Relaxed crystal structures

ZnAlPS (Pmn21), relaxed in r2SCAN:
{"group": "Pmn2_1", "cell": {"a": 3.842, "b": 6.621, "c": 6.307}, "sites": [["Al", "2a", 0, 0.083, 0], ["P", "2a", 0, 0.0804, 0.373], ["Zn", "2a", 0, 0.407, 0.5099], ["S", "2a", 0, 0.4154, 0.8877]]}

ZnAlAsS (Pmn21), relaxed in r2SCAN:
{"group": "Pmn2_1", "cell": {"a": 3.927, "b": 6.722, "c": 6.435}, "sites": [["Al", "2a", 0, 0.0899, 0], ["As", "2a", 0, 0.0835, 0.3769], ["Zn", "2a", 0, 0.4143, 0.5225], ["S", "2a", 0, 0.419, 0.895]]}

ZnAlPS (Pmc21), relaxed in r2SCAN:
{"group": "Pmc2_1", "cell": {"a": 3.841, "b": 13.256, "c": 6.308}, "sites": [["Al", "2a", 0, 0.0826, 0.4917], ["Al", "2b", 0.5, 0.168, 0], ["Zn", "2b", 0.5, 0.3309, 0.504], ["Zn", "2a", 0, 0.4165, 0.0199], ["P", "2a", 0, 0.0869, 0.8681], ["P", "2b", 0.5, 0.1673, 0.3718], ["S", "2b", 0.5, 0.3341, 0.8852], ["S", "2a", 0, 0.4196, 0.3903]]}

ZnAlPS (P3m1), relaxed in HSEsol:
{"group": "P3m1", "cell": {"a": 3.824, "c": 6.25}, "sites": [["Al", "1a", 0, 0, 0], ["Zn", "1b", "1/3", "2/3", 0.4945], ["S", "1a", 0, 0, 0.6312], ["P", "1b", "1/3", "2/3", 0.1211]]}

ZnGaPS (Pca21), relaxed in HSEsol:
{"group": "Pca2_1", "cell": {"a": 6.593, "b": 7.622, "c": 6.262}, "sites": [["Ga", "4a", 0.0832, 0.1187, 0], ["Zn", "4a", 0.0841, 0.6298, 0.0093], ["P", "4a", 0.0859, 0.1275, 0.3723], ["S", "4a", 0.0793, 0.6247, 0.3855]]}

ZnGaPS (Pmn21), relaxed in r2SCAN:
{"group": "Pmn2_1", "cell": {"a": 3.824, "b": 6.642, "c": 6.297}, "sites": [["Ga", "2a", 0, 0.0775, 0], ["P", "2a", 0, 0.0838, 0.3718], ["Zn", "2a", 0, 0.4113, 0.5066], ["S", "2a", 0, 0.4143, 0.8835]]}

ZnGaPS (Pmn21), relaxed in r2SCAN:
{"group": "Pmn2_1", "cell": {"a": 3.834, "b": 15.333, "c": 5.427}, "sites": [["Ga", "2a", 0, 0.0628, -0.0138], ["Ga", "2a", 0, 0.8143, 0], ["Zn", "2a", 0, 0.3111, 0.0046], ["Zn", "2a", 0, 0.5623, 0.0203], ["P", "2a", 0, 0.9363, 0.7379], ["P", "2a", 0, 0.19, 0.7458], ["S", "2a", 0, 0.4392, 0.767], ["S", "2a", 0, 0.6855, 0.7617]]}

ZnGaPS (Pmm2), relaxed in r2SCAN:
{"group": "Pmm2", "cell": {"a": 3.834, "b": 11.517, "c": 5.421}, "sites": [["Ga", "1a", 0, 0, -0.014], ["Ga", "2h", 0.5, 0.1634, 0.5019], ["Zn", "2g", 0, 0.3305, 0.0068], ["Zn", "1d", 0.5, 0.5, 0.5231], ["P", "1c", 0.5, 0, 0.2385], ["P", "2g", 0, 0.1698, 0.7476], ["S", "2h", 0.5, 0.3355, 0.2638], ["S", "1b", 0, 0.5, 0.7692]]}
